Relaxed structures from a DFT study of these cases:
- an N vacancy with added H near the interface of pseudomorphic Al0.25Ga0.75N on GaN(0001)
- an N vacancy near the interface of pseudomorphic Al0.25Ga0.75N on GaN(0001)

They can include metastable forms and reference structures, such as a clean host or a free molecule. Learned potentials proposed many of the starting structures, and made any amorphous part.

A periodic cell (Al20Ga140HN159, charge +2), relaxed in r2SCAN:
320
Lattice="12.7344 0 0 0 11.0283 0 0 0 25.7721" pbc="T T T"
N 0.001 1.841 0.718
N 3.185 1.839 0.672
N 6.368 1.841 0.716
N 9.551 1.839 0.671
N 1.591 4.595 0.719
N 4.778 4.595 0.718
N 7.958 4.595 0.717
N 11.145 4.595 0.718
N 0.001 7.352 0.672
N 3.185 7.354 0.717
N 6.368 7.353 0.672
N 9.551 7.355 0.717
N 1.595 10.109 0.716
N 4.775 10.109 0.715
N 7.961 10.109 0.716
N 11.142 10.109 0.717
Ga 1.598 0.922 1.335
Ga 4.772 0.922 1.335
Ga 7.965 0.922 1.336
Ga 11.137 0.922 1.335
Ga 0 3.676 1.348
Ga 3.185 3.671 1.336
Ga 6.368 3.676 1.348
Ga 9.55 3.671 1.335
Ga 1.588 6.437 1.336
Ga 4.782 6.437 1.336
Ga 7.954 6.437 1.336
Ga 11.148 6.437 1.336
Ga 0.001 9.185 1.335
Ga 3.185 9.191 1.347
Ga 6.368 9.185 1.336
Ga 9.551 9.191 1.347
N 1.597 0.917 3.296
N 4.778 0.918 3.295
N 7.963 0.919 3.295
N 11.142 0.918 3.296
N 0.002 3.674 3.307
N 3.187 3.673 3.299
N 6.37 3.674 3.304
N 9.552 3.673 3.296
N 1.592 6.432 3.299
N 4.78 6.432 3.298
N 7.959 6.432 3.296
N 11.146 6.433 3.297
N 0.002 9.185 3.295
N 3.188 9.187 3.302
N 6.37 9.187 3.296
N 9.552 9.188 3.302
Ga 0.002 1.831 3.917
Ga 3.189 1.834 3.921
Ga 6.371 1.835 3.924
Ga 9.552 1.837 3.925
Ga 1.596 4.594 3.919
Ga 4.78 4.594 3.922
Ga 7.962 4.595 3.924
Ga 11.141 4.595 3.919
Ga 3.188 7.35 3.921
Ga 0.001 7.351 3.925
Ga 6.371 7.352 3.927
Ga 9.552 7.351 3.923
Ga 1.594 10.105 3.919
Ga 4.78 10.107 3.922
Ga 7.961 10.109 3.924
Ga 11.145 10.106 3.921
N 0.005 1.828 5.885
N 3.192 1.833 5.886
N 6.373 1.835 5.887
N 9.554 1.837 5.887
N 1.597 4.59 5.895
N 4.782 4.592 5.889
N 7.964 4.593 5.889
N 11.144 4.593 5.887
N 0.003 7.348 5.891
N 3.188 7.346 5.889
N 6.372 7.349 5.888
N 9.554 7.349 5.887
N 1.597 10.1 5.882
N 4.781 10.105 5.885
N 7.963 10.107 5.886
N 11.146 10.103 5.883
Ga 1.601 0.907 6.497
Ga 4.786 0.912 6.509
Ga 7.964 0.915 6.512
Ga 11.141 0.91 6.502
Ga 3.196 3.667 6.49
Ga 6.376 3.671 6.512
Ga 9.552 3.672 6.512
Ga 12.73 3.665 6.481
Ga 1.595 6.435 6.493
Ga 4.784 6.431 6.509
Ga 7.963 6.43 6.513
Ga 11.142 6.431 6.51
Ga 0.003 9.189 6.507
Ga 3.191 9.187 6.508
Ga 6.374 9.188 6.511
Ga 9.553 9.187 6.512
N 1.609 0.901 8.458
N 4.785 0.913 8.473
N 7.967 0.918 8.475
N 11.143 0.909 8.464
N 3.191 3.667 8.484
N 6.373 3.673 8.482
N 9.559 3.675 8.48
N 12.732 3.658 8.476
N 1.594 6.424 8.49
N 4.782 6.428 8.475
N 7.964 6.43 8.477
N 11.146 6.428 8.477
N 0.006 9.183 8.473
N 3.191 9.178 8.476
N 6.374 9.187 8.474
N 9.556 9.186 8.478
Ga 1.594 4.58 8.971
Ga 0.011 1.794 9.066
Ga 3.193 1.817 9.09
Ga 6.377 1.831 9.102
Ga 9.557 1.835 9.099
Ga 4.789 4.597 9.096
Ga 7.967 4.596 9.104
Ga 11.139 4.597 9.097
Ga 3.199 7.346 9.095
Ga 6.375 7.352 9.1
Ga 9.551 7.351 9.103
Ga 12.727 7.353 9.094
Ga 1.6 10.095 9.095
Ga 4.785 10.103 9.099
Ga 7.963 10.109 9.102
Ga 11.147 10.104 9.099
N 0.047 1.83 11.018
N 3.189 1.835 11.052
N 6.377 1.835 11.064
N 9.57 1.848 11.064
N 4.76 4.595 11.062
N 7.985 4.598 11.072
N 11.229 4.584 11.076
N 0.002 7.341 11.061
N 3.181 7.32 11.061
N 6.369 7.35 11.061
N 9.563 7.349 11.07
N 1.601 10.092 11.057
N 4.78 10.103 11.062
N 7.964 10.116 11.064
N 11.16 10.122 11.063
Ga 0.221 3.706 11.468
Ga 1.61 0.894 11.693
Ga 4.796 0.909 11.704
Ga 7.976 0.924 11.703
Ga 11.165 0.942 11.69
Ga 3.231 3.634 11.717
Ga 6.385 3.668 11.685
Ga 9.592 3.679 11.688
Ga 4.789 6.432 11.71
Ga 7.963 6.441 11.702
Ga 11.145 6.426 11.695
Ga 1.585 6.499 11.725
Ga 0.004 9.201 11.705
Ga 3.193 9.188 11.693
Ga 6.378 9.19 11.703
Ga 9.559 9.203 11.683
H 11.934 3.808 13.364
N 0.18 3.561 13.477
N 6.349 3.677 13.631
N 3.191 9.178 13.635
N 9.547 9.229 13.631
N 1.651 0.904 13.65
N 4.75 0.94 13.659
N 8 0.962 13.663
N 11.125 0.957 13.653
N 3.165 3.646 13.653
N 9.55 3.667 13.67
N 1.548 6.451 13.656
N 4.805 6.451 13.663
N 7.924 6.463 13.667
N 11.151 6.495 13.668
N 0 9.158 13.662
N 6.371 9.165 13.662
Ga 0.04 1.762 14.281
Al 3.19 1.825 14.273
Ga 6.369 1.84 14.29
Al 9.56 1.845 14.284
Ga 1.608 4.624 14.304
Ga 4.771 4.604 14.291
Ga 7.897 4.61 14.29
Ga 3.198 7.358 14.296
Al 6.36 7.367 14.277
Ga 9.504 7.429 14.293
Al 12.725 7.374 14.29
Ga 1.607 10.09 14.291
Ga 4.778 10.112 14.288
Ga 7.951 10.136 14.287
Ga 11.144 10.123 14.287
Ga 10.805 4.836 14.48
N 3.181 1.847 16.157
N 0.001 1.888 16.218
N 6.364 1.882 16.238
N 9.551 1.85 16.169
N 1.545 4.586 16.228
N 4.795 4.582 16.234
N 7.92 4.586 16.238
N 3.175 7.391 16.237
N 6.361 7.359 16.164
N 9.545 7.402 16.242
N 12.73 7.362 16.17
N 1.622 10.098 16.238
N 4.74 10.097 16.236
N 7.986 10.103 16.236
N 11.111 10.104 16.236
N 11.148 4.606 16.294
Al 12.731 3.679 16.85
Ga 1.602 0.929 16.856
Ga 4.767 0.928 16.854
Ga 7.959 0.928 16.858
Ga 11.136 0.932 16.857
Ga 3.178 3.671 16.857
Al 6.354 3.68 16.853
Ga 9.511 3.654 16.9
Ga 1.581 6.448 16.866
Ga 4.778 6.444 16.858
Ga 7.942 6.449 16.863
Ga 11.147 6.494 16.909
Ga 0 9.201 16.86
Al 3.182 9.197 16.852
Ga 6.363 9.192 16.855
Al 9.545 9.211 16.855
N 6.361 3.684 18.735
N 12.725 3.684 18.728
N 3.18 9.196 18.735
N 9.548 9.2 18.737
N 1.62 0.947 18.8
N 4.738 0.945 18.801
N 7.989 0.946 18.805
N 11.108 0.948 18.802
N 3.175 3.646 18.8
N 9.541 3.644 18.826
N 1.553 6.458 18.806
N 4.804 6.458 18.803
N 7.923 6.46 18.807
N 11.171 6.467 18.831
N 6.364 9.159 18.803
N 12.731 9.16 18.805
Al 3.18 1.845 19.416
Al 9.546 1.839 19.427
Ga 6.362 1.851 19.42
Ga 12.731 1.852 19.422
Ga 1.58 4.597 19.423
Ga 4.774 4.598 19.421
Ga 7.94 4.602 19.432
Ga 11.145 4.598 19.43
Al 0.002 7.365 19.431
Ga 3.181 7.366 19.422
Al 6.361 7.361 19.418
Ga 9.539 7.374 19.434
Ga 1.597 10.114 19.421
Ga 4.766 10.113 19.419
Ga 7.959 10.114 19.421
Ga 11.134 10.114 19.423
N 3.181 1.844 21.298
N 9.549 1.842 21.305
N 0 7.359 21.308
N 6.364 7.357 21.3
N 6.364 1.881 21.369
N 12.732 1.882 21.369
N 1.555 4.581 21.37
N 4.804 4.581 21.369
N 7.921 4.582 21.376
N 11.173 4.582 21.374
N 3.181 7.395 21.37
N 9.546 7.397 21.378
N 1.623 10.097 21.369
N 4.74 10.095 21.369
N 7.989 10.096 21.37
N 11.108 10.096 21.371
Ga 1.597 0.929 21.981
Ga 4.766 0.928 21.98
Ga 7.962 0.927 21.983
Ga 11.135 0.928 21.984
Ga 3.18 3.672 21.981
Al 6.362 3.68 21.983
Ga 9.547 3.673 21.984
Al 12.732 3.681 21.984
Ga 1.584 6.441 21.984
Ga 4.779 6.442 21.981
Ga 7.947 6.443 21.986
Ga 11.147 6.444 21.985
Ga -0.001 9.19 21.984
Al 3.182 9.195 21.98
Ga 6.364 9.188 21.98
Al 9.548 9.198 21.984
N 1.626 0.943 23.933
N 4.739 0.942 23.932
N 7.992 0.942 23.933
N 11.108 0.942 23.934
N 3.182 3.639 23.933
N 9.549 3.639 23.934
N -0.001 3.679 23.872
N 6.365 3.679 23.871
N 1.557 6.455 23.935
N 4.809 6.456 23.933
N 7.923 6.456 23.936
N 11.176 6.456 23.935
N -0.001 9.154 23.935
N 3.182 9.193 23.869
N 6.366 9.153 23.932
N 9.55 9.194 23.872
Ga 0 1.845 24.538
Al 3.183 1.841 24.545
Ga 6.366 1.845 24.536
Al 9.55 1.841 24.545
Ga 1.587 4.595 24.538
Ga 4.778 4.596 24.537
Ga 7.953 4.596 24.537
Ga 11.145 4.596 24.538
Al 0 7.355 24.546
Ga 3.183 7.359 24.537
Al 6.366 7.355 24.546
Ga 9.55 7.36 24.537
Ga 1.596 10.11 24.536
Ga 4.771 10.11 24.535
Ga 7.961 10.11 24.537
Ga 11.138 10.11 24.538

A periodic cell (Al20Ga140HN159, charge +2), relaxed in r2SCAN:
320
Lattice="12.7344 0 0 0 11.0283 0 0 0 25.7721" pbc="T T T"
N 3.183 1.837 0.666
N 6.368 1.838 0.712
N 9.55 1.837 0.669
N 12.732 1.838 0.713
N 1.588 4.595 0.722
N 4.777 4.595 0.721
N 7.959 4.592 0.712
N 11.141 4.592 0.713
N 0.001 7.349 0.675
N 6.365 7.349 0.674
N 3.183 7.353 0.726
N 9.55 7.354 0.711
N 1.595 10.107 0.721
N 4.771 10.107 0.72
N 7.962 10.108 0.711
N 11.138 10.108 0.712
Ga 1.595 0.925 1.324
Ga 4.771 0.925 1.324
Ga 7.965 0.921 1.328
Ga 11.135 0.921 1.329
Ga 3.183 3.666 1.323
Ga 6.371 3.673 1.336
Ga 9.55 3.667 1.33
Ga 12.728 3.673 1.337
Ga 1.586 6.436 1.335
Ga 4.779 6.436 1.335
Ga 7.957 6.432 1.324
Ga 11.142 6.432 1.324
Ga 3.183 9.189 1.346
Ga 6.371 9.186 1.321
Ga 9.55 9.189 1.339
Ga 12.729 9.186 1.322
N 1.591 0.927 3.288
N 4.774 0.927 3.287
N 7.962 0.92 3.291
N 11.138 0.92 3.293
N 3.183 3.668 3.287
N 6.373 3.673 3.294
N 9.55 3.673 3.294
N 12.727 3.674 3.297
N 1.591 6.435 3.317
N 4.774 6.435 3.315
N 7.961 6.43 3.285
N 11.138 6.43 3.287
N 3.183 9.189 3.322
N 6.373 9.191 3.282
N 9.55 9.189 3.298
N 12.726 9.191 3.284
Ga 3.183 1.833 3.92
Ga 6.372 1.837 3.917
Ga 9.549 1.838 3.925
Ga 12.727 1.836 3.917
Ga 1.589 4.578 3.896
Ga 4.778 4.578 3.898
Ga 7.962 4.595 3.919
Ga 11.137 4.595 3.918
Ga 3.184 7.352 3.924
Ga 6.384 7.36 3.901
Ga 9.549 7.352 3.916
Ga 12.715 7.36 3.901
Ga 1.574 10.12 3.897
Ga 4.792 10.12 3.897
Ga 7.963 10.112 3.918
Ga 11.136 10.112 3.919
N 3.183 1.835 5.889
N 6.374 1.837 5.882
N 9.55 1.839 5.887
N 12.726 1.839 5.886
N 1.586 4.566 5.869
N 4.78 4.564 5.865
N 7.96 4.598 5.884
N 11.14 4.597 5.888
N 6.395 7.364 5.862
N 9.55 7.356 5.88
N 12.706 7.364 5.865
N 1.565 10.131 5.86
N 4.8 10.131 5.859
N 7.961 10.111 5.882
N 11.139 10.111 5.883
N 3.183 7.354 5.986
Ga 1.512 6.392 6.413
Ga 4.861 6.386 6.425
Ga 3.183 9.293 6.421
Ga 1.581 0.932 6.513
Ga 4.787 0.933 6.514
Ga 7.963 0.916 6.515
Ga 11.134 0.916 6.516
Ga 3.185 3.668 6.499
Ga 6.383 3.663 6.514
Ga 9.547 3.673 6.515
Ga 12.717 3.666 6.504
Ga 7.973 6.432 6.515
Ga 11.123 6.434 6.514
Ga 6.377 9.197 6.51
Ga 9.549 9.192 6.514
Ga 12.723 9.198 6.51
N 1.559 6.417 8.433
N 4.811 6.413 8.42
Ga 3.193 7.366 8.37
N 3.181 9.241 8.417
N 1.589 0.919 8.475
N 4.773 0.921 8.476
N 7.957 0.919 8.475
N 11.144 0.92 8.478
N 0.003 3.681 8.495
N 3.18 3.683 8.488
N 6.363 3.677 8.479
N 9.55 3.676 8.477
N 7.956 6.434 8.475
N 11.141 6.435 8.474
N 0.002 9.186 8.471
N 6.362 9.19 8.47
N 9.55 9.191 8.476
Ga 1.593 4.595 9.044
Ga 3.181 1.828 9.107
Ga 6.37 1.835 9.113
Ga 9.548 1.836 9.111
Ga 12.731 1.829 9.111
Ga 4.781 4.594 9.11
Ga 7.96 4.597 9.111
Ga 11.128 4.602 9.11
Ga 6.375 7.361 9.111
Ga 9.546 7.355 9.112
Ga 12.718 7.36 9.11
Ga 1.579 10.11 9.111
Ga 4.786 10.113 9.112
Ga 7.959 10.111 9.112
Ga 11.14 10.11 9.112
H 3.175 7.269 10.303
N 6.363 1.831 11.068
N 9.553 1.832 11.063
N 0.013 1.85 11.068
N 3.168 1.856 11.062
N 4.759 4.601 11.066
N 7.959 4.595 11.069
N 11.149 4.598 11.066
N 0.014 7.318 11.061
N 6.358 7.347 11.062
N 9.55 7.349 11.066
N 1.592 10.104 11.065
N 4.762 10.103 11.066
N 7.952 10.105 11.067
N 11.158 10.101 11.068
N 3.164 7.308 11.31
Ga 1.589 0.915 11.723
Ga 4.779 0.918 11.72
Ga 7.961 0.912 11.716
Ga 11.136 0.911 11.718
Ga 3.216 3.66 11.74
Ga 6.378 3.661 11.709
Ga 9.543 3.663 11.719
Ga 12.695 3.66 11.724
Ga 7.962 6.434 11.718
Ga 11.129 6.436 11.721
Ga 0.007 9.176 11.724
Ga 6.366 9.187 11.722
Ga 9.55 9.19 11.705
Ga 1.528 6.339 11.766
Ga 4.836 6.404 11.783
Ga 3.175 9.232 11.755
N 0.007 3.674 13.642
N 6.363 3.671 13.645
N 9.55 9.187 13.644
N 1.621 0.928 13.67
N 4.74 0.932 13.668
N 7.989 0.933 13.668
N 11.114 0.932 13.667
N 3.175 3.64 13.669
N 9.552 3.636 13.668
N 1.549 6.42 13.693
N 4.816 6.44 13.708
N 7.926 6.448 13.67
N 11.17 6.447 13.668
N 0.003 9.142 13.671
N 6.364 9.15 13.672
N 3.181 9.187 13.675
Ga -0.001 1.823 14.302
Al 3.18 1.822 14.289
Ga 6.369 1.831 14.3
Al 9.55 1.832 14.284
Ga 1.587 4.579 14.335
Ga 4.785 4.586 14.321
Ga 7.958 4.592 14.299
Ga 11.133 4.597 14.302
Ga 3.185 7.344 14.313
Al 12.722 7.346 14.297
Al 6.377 7.353 14.303
Ga 9.547 7.352 14.3
Ga 1.585 10.102 14.316
Ga 4.78 10.106 14.313
Ga 7.96 10.106 14.298
Ga 11.14 10.102 14.298
N 3.182 1.835 16.171
N 9.551 1.833 16.169
N -0.001 1.871 16.244
N 6.366 1.869 16.246
N 7.927 4.572 16.245
N 11.175 4.572 16.244
N 0 7.346 16.177
N 6.369 7.35 16.183
N 9.551 7.383 16.246
N 7.989 10.087 16.245
N 11.112 10.086 16.244
N 1.56 4.567 16.264
N 4.803 4.568 16.257
N 3.18 7.38 16.253
N 1.619 10.088 16.255
N 4.744 10.088 16.254
Ga 1.597 0.919 16.866
Ga 4.769 0.919 16.865
Ga 7.965 0.918 16.86
Ga 11.133 0.917 16.86
Ga 3.184 3.659 16.876
Al 6.369 3.669 16.86
Ga 9.549 3.662 16.86
Al 12.73 3.669 16.865
Ga 1.582 6.432 16.872
Ga 4.783 6.433 16.868
Ga 7.954 6.431 16.866
Ga 11.146 6.432 16.864
Al 3.182 9.186 16.861
Ga 6.369 9.181 16.868
Al 9.55 9.186 16.855
Ga 12.731 9.178 16.867
N 6.367 3.672 18.744
N 12.732 3.671 18.746
N 3.182 9.185 18.745
N 9.55 9.186 18.741
N 1.624 0.935 18.813
N 4.741 0.935 18.813
N 7.991 0.934 18.809
N 11.109 0.934 18.808
N 3.183 3.633 18.819
N 9.55 3.634 18.808
N 1.557 6.447 18.817
N 4.807 6.448 18.814
N 7.926 6.448 18.813
N 11.175 6.448 18.812
N 6.366 9.149 18.815
N 12.733 9.147 18.814
Al 3.183 1.833 19.424
Ga 6.367 1.841 19.422
Al 9.55 1.834 19.416
Ga 12.732 1.84 19.424
Ga 1.584 4.587 19.426
Ga 4.782 4.588 19.425
Ga 7.953 4.587 19.422
Ga 11.146 4.588 19.423
Al 6.367 7.349 19.421
Al 12.732 7.348 19.422
Ga 3.183 7.355 19.425
Ga 9.55 7.356 19.421
Ga 1.596 10.101 19.423
Ga 4.768 10.102 19.423
Ga 7.965 10.103 19.421
Ga 11.135 10.102 19.421
N 3.183 1.835 21.309
N 9.55 1.835 21.302
N -0.001 7.349 21.308
N 6.366 7.349 21.306
N -0.001 1.873 21.376
N 6.366 1.873 21.375
N 1.558 4.573 21.378
N 4.807 4.574 21.377
N 7.925 4.573 21.375
N 11.174 4.573 21.375
N 3.183 7.387 21.378
N 9.55 7.387 21.374
N 1.624 10.087 21.376
N 4.741 10.087 21.376
N 7.991 10.087 21.374
N 11.109 10.087 21.374
Ga 1.597 0.919 21.979
Ga 4.769 0.919 21.979
Ga 7.965 0.92 21.976
Ga 11.134 0.92 21.977
Ga 3.183 3.666 21.981
Al 6.366 3.673 21.979
Ga 9.55 3.665 21.976
Al 12.733 3.673 21.98
Ga 1.584 6.434 21.981
Ga 4.781 6.434 21.981
Ga 7.951 6.434 21.977
Ga 11.148 6.434 21.979
Al 3.182 9.187 21.981
Ga 6.366 9.18 21.979
Al 9.55 9.187 21.977
Ga 12.733 9.18 21.98
N 1.625 0.936 23.936
N 4.74 0.936 23.935
N 7.993 0.938 23.932
N 11.106 0.937 23.932
N 3.182 3.635 23.938
N 9.55 3.633 23.932
N -0.001 3.674 23.873
N 6.365 3.674 23.872
N 1.557 6.451 23.939
N 4.808 6.452 23.938
N 7.923 6.451 23.934
N 11.177 6.451 23.935
N -0.001 9.148 23.937
N 6.366 9.148 23.936
N 3.182 9.187 23.875
N 9.55 9.188 23.869
Al 3.183 1.836 24.538
Ga 6.368 1.84 24.528
Al 9.55 1.836 24.539
Ga 12.732 1.84 24.529
Ga 1.586 4.592 24.533
Ga 4.779 4.592 24.532
Ga 7.956 4.59 24.528
Ga 11.144 4.59 24.529
Al -0.001 7.349 24.542
Al 6.366 7.35 24.541
Ga 3.183 7.354 24.535
Ga 9.55 7.355 24.527
Ga 1.595 10.105 24.532
Ga 4.77 10.105 24.532
Ga 7.963 10.106 24.527
Ga 11.136 10.106 24.528

A periodic cell (Al20Ga140HN159, charge +2), relaxed in r2SCAN:
320
Lattice="12.7344 0 0 0 11.0283 0 0 0 25.7721" pbc="T T T"
N 0.004 1.842 0.72
N 3.188 1.841 0.674
N 6.372 1.842 0.716
N 9.555 1.84 0.67
N 1.595 4.596 0.722
N 4.782 4.596 0.72
N 7.962 4.596 0.716
N 11.15 4.596 0.719
N 0.005 7.354 0.674
N 3.188 7.356 0.72
N 6.372 7.355 0.671
N 9.555 7.357 0.715
N 1.598 10.111 0.718
N 4.778 10.111 0.715
N 7.965 10.11 0.715
N 11.145 10.11 0.717
Ga 1.601 0.923 1.333
Ga 4.776 0.923 1.331
Ga 7.969 0.923 1.332
Ga 11.141 0.923 1.333
Ga 0.004 3.678 1.347
Ga 3.189 3.672 1.335
Ga 6.374 3.677 1.343
Ga 9.555 3.671 1.331
Ga 1.591 6.438 1.335
Ga 4.786 6.439 1.331
Ga 7.959 6.439 1.33
Ga 11.151 6.439 1.332
Ga 0.004 9.188 1.333
Ga 3.189 9.194 1.344
Ga 6.372 9.188 1.332
Ga 9.555 9.193 1.344
N 1.601 0.921 3.297
N 4.781 0.922 3.294
N 7.969 0.922 3.293
N 11.147 0.921 3.295
N 0.009 3.678 3.311
N 3.192 3.676 3.304
N 6.378 3.677 3.302
N 9.56 3.675 3.292
N 1.597 6.436 3.303
N 4.787 6.439 3.295
N 7.966 6.438 3.291
N 11.151 6.437 3.295
N 0.007 9.191 3.297
N 3.191 9.196 3.303
N 6.374 9.194 3.293
N 9.557 9.193 3.302
Ga 0.006 1.834 3.916
Ga 3.192 1.835 3.919
Ga 6.376 1.836 3.917
Ga 9.557 1.84 3.923
Ga 1.601 4.598 3.918
Ga 4.79 4.601 3.912
Ga 7.972 4.601 3.914
Ga 11.146 4.599 3.914
Ga 0.003 7.357 3.919
Ga 3.194 7.358 3.912
Ga 6.38 7.359 3.919
Ga 9.557 7.356 3.919
Ga 1.598 10.111 3.922
Ga 4.785 10.113 3.921
Ga 7.966 10.113 3.92
Ga 11.149 10.111 3.921
N 0.007 1.832 5.887
N 3.193 1.835 5.888
N 6.377 1.835 5.881
N 9.56 1.84 5.886
N 1.606 4.597 5.909
N 4.798 4.603 5.884
N 7.98 4.603 5.877
N 11.152 4.6 5.885
N 0.007 7.357 5.888
N 3.196 7.361 5.882
N 6.383 7.362 5.881
N 9.563 7.355 5.884
N 1.6 10.111 5.89
N 4.785 10.115 5.888
N 7.969 10.113 5.884
N 11.151 10.11 5.886
Ga 1.6 0.917 6.511
Ga 4.789 0.921 6.515
Ga 7.969 0.919 6.51
Ga 11.145 0.915 6.51
Ga 3.219 3.668 6.467
Ga 6.399 3.672 6.488
Ga 9.561 3.676 6.506
Ga 12.728 3.665 6.475
Ga 4.795 6.449 6.491
Ga 7.972 6.439 6.506
Ga 11.147 6.438 6.508
Ga 1.603 6.457 6.474
Ga 0.005 9.197 6.51
Ga 3.196 9.2 6.51
Ga 6.379 9.198 6.511
Ga 9.557 9.192 6.51
N 6.409 3.673 8.449
N 1.6 0.92 8.479
N 4.776 0.934 8.486
N 7.968 0.923 8.473
N 11.15 0.917 8.476
N 0.011 3.667 8.486
N 3.227 3.68 8.48
N 9.577 3.675 8.47
N 1.606 6.442 8.484
N 7.972 6.439 8.471
N 11.155 6.433 8.475
N 4.794 6.454 8.454
N 0.008 9.185 8.477
N 3.194 9.191 8.48
N 6.374 9.204 8.475
N 9.558 9.192 8.475
Ga 1.616 4.59 8.839
Ga 4.843 4.622 9.018
Ga 0.003 1.815 9.103
Ga 3.185 1.835 9.111
Ga 6.381 1.841 9.1
Ga 9.557 1.837 9.103
Ga 7.992 4.604 9.091
Ga 11.148 4.604 9.098
Ga 3.212 7.359 9.094
Ga 6.389 7.37 9.099
Ga 9.559 7.358 9.104
Ga 12.733 7.355 9.099
Ga 1.598 10.103 9.098
Ga 4.787 10.121 9.109
Ga 7.968 10.116 9.105
Ga 11.147 10.106 9.102
N 4.977 4.674 10.976
N 6.367 1.85 11.062
N 9.553 1.838 11.062
N 12.727 1.813 11.069
N 3.13 1.889 11.077
N 8.03 4.617 11.052
N 11.175 4.602 11.062
N 0.017 7.319 11.062
N 3.196 7.33 11.062
N 6.377 7.369 11.058
N 9.569 7.352 11.065
N 1.589 10.081 11.061
N 4.77 10.144 11.071
N 7.961 10.114 11.064
N 11.15 10.096 11.064
H 4.328 3.951 11.271
Ga 1.568 0.857 11.72
Ga 7.959 0.914 11.711
Ga 11.114 0.893 11.72
Ga 4.763 0.966 11.725
Ga 6.501 3.665 11.706
Ga 9.571 3.666 11.717
Ga 11.14 6.436 11.727
Ga 4.807 6.471 11.728
Ga 7.973 6.451 11.71
Ga 3.2 9.209 11.706
Ga 6.37 9.21 11.711
Ga 9.547 9.188 11.702
Ga 12.726 9.186 11.72
Ga 2.519 3.584 11.816
Ga 12.63 3.608 11.752
Ga 1.608 6.561 11.783
N 6.361 3.679 13.631
N 3.178 9.186 13.643
N 9.544 9.191 13.643
N 1.609 0.927 13.667
N 4.73 0.949 13.669
N 7.982 0.94 13.664
N 11.103 0.934 13.67
N 3.115 3.645 13.654
N 9.546 3.641 13.667
N 12.72 3.673 13.668
N 4.799 6.448 13.663
N 11.167 6.449 13.674
N 1.552 6.451 13.687
N 7.923 6.453 13.663
N 12.727 9.149 13.668
N 6.358 9.158 13.665
Al 3.169 1.825 14.29
Ga 6.363 1.839 14.297
Al 9.54 1.837 14.286
Ga 12.721 1.815 14.318
Ga 4.76 4.589 14.265
Ga 7.952 4.603 14.301
Ga 11.114 4.605 14.319
Ga 3.196 7.361 14.317
Al 6.368 7.356 14.282
Ga 9.539 7.359 14.3
Al 12.709 7.36 14.302
Ga 1.585 10.097 14.307
Ga 4.773 10.114 14.296
Ga 7.953 10.111 14.296
Ga 11.13 10.105 14.302
Ga 1.556 4.612 14.364
N 3.172 1.841 16.168
N 9.543 1.839 16.17
N 6.359 1.875 16.24
N 4.789 4.571 16.215
N 7.919 4.578 16.242
N 3.176 7.388 16.25
N 6.359 7.351 16.165
N 9.544 7.388 16.245
N 12.727 7.353 16.178
N 1.616 10.091 16.248
N 4.736 10.094 16.241
N 7.983 10.092 16.242
N 11.106 10.091 16.246
N 12.726 1.874 16.253
N 1.545 4.583 16.276
N 11.164 4.578 16.254
Al 6.356 3.676 16.847
Ga 1.591 0.922 16.869
Ga 4.763 0.924 16.86
Ga 7.957 0.923 16.86
Ga 11.124 0.921 16.867
Ga 3.178 3.667 16.869
Ga 9.537 3.666 16.866
Al 12.718 3.673 16.875
Ga 1.576 6.448 16.882
Ga 4.778 6.431 16.857
Ga 7.945 6.439 16.861
Ga 11.138 6.44 16.872
Al 3.18 9.194 16.86
Ga 6.36 9.184 16.859
Al 9.542 9.191 16.857
Ga 12.726 9.187 16.869
N 6.358 3.679 18.732
N 3.179 9.191 18.742
N 9.545 9.191 18.74
N 1.62 0.939 18.812
N 4.736 0.94 18.806
N 7.986 0.94 18.807
N 11.104 0.939 18.812
N 3.178 3.639 18.811
N 9.543 3.639 18.811
N 12.726 3.676 18.752
N 4.803 6.45 18.803
N 1.554 6.455 18.82
N 7.921 6.453 18.807
N 11.17 6.454 18.815
N 6.361 9.153 18.806
N 12.729 9.153 18.813
Al 3.179 1.839 19.422
Ga 6.362 1.848 19.419
Al 9.544 1.839 19.421
Ga 12.728 1.843 19.429
Ga 1.58 4.592 19.428
Ga 4.777 4.592 19.425
Ga 7.944 4.593 19.42
Ga 11.14 4.593 19.429
Ga 3.183 7.361 19.426
Al 6.362 7.353 19.417
Ga 9.544 7.361 19.424
Al 12.728 7.355 19.428
Ga 1.594 10.106 19.427
Ga 4.766 10.108 19.422
Ga 7.959 10.107 19.421
Ga 11.13 10.106 19.425
N 3.181 1.84 21.305
N 9.548 1.839 21.305
N 6.364 7.353 21.301
N 12.732 7.354 21.309
N 6.364 1.878 21.371
N 12.732 1.877 21.378
N 1.557 4.577 21.377
N 4.806 4.578 21.374
N 7.923 4.577 21.372
N 11.172 4.578 21.378
N 3.183 7.391 21.375
N 9.548 7.391 21.374
N 1.623 10.092 21.376
N 4.74 10.092 21.373
N 7.989 10.092 21.372
N 11.107 10.091 21.375
Ga 1.597 0.924 21.983
Ga 4.767 0.925 21.98
Ga 7.963 0.924 21.979
Ga 11.133 0.924 21.983
Ga 3.182 3.67 21.983
Al 6.365 3.677 21.981
Ga 9.547 3.67 21.981
Al 12.732 3.677 21.984
Ga 1.584 6.439 21.983
Ga 4.781 6.438 21.982
Ga 7.949 6.438 21.979
Ga 11.146 6.439 21.984
Al 3.183 9.192 21.982
Ga 6.365 9.184 21.979
Al 9.548 9.192 21.981
Ga 12.732 9.185 21.983
N 1.628 0.941 23.937
N 4.741 0.941 23.934
N 7.994 0.941 23.933
N 11.109 0.941 23.936
N 3.184 3.638 23.937
N 9.551 3.638 23.935
N 0.001 3.678 23.875
N 6.367 3.678 23.872
N 1.559 6.455 23.938
N 4.811 6.455 23.936
N 7.925 6.455 23.933
N 11.178 6.455 23.937
N 0.001 9.152 23.937
N 3.184 9.192 23.873
N 6.368 9.152 23.933
N 9.551 9.192 23.871
Ga 0.001 1.844 24.536
Al 3.185 1.84 24.545
Ga 6.369 1.844 24.533
Al 9.552 1.84 24.543
Ga 1.589 4.595 24.537
Ga 4.781 4.595 24.535
Ga 7.956 4.595 24.533
Ga 11.147 4.595 24.535
Al 0.002 7.354 24.545
Ga 3.185 7.359 24.536
Al 6.369 7.355 24.543
Ga 9.552 7.359 24.533
Ga 1.597 10.109 24.535
Ga 4.773 10.109 24.533
Ga 7.964 10.109 24.533
Ga 11.139 10.109 24.535
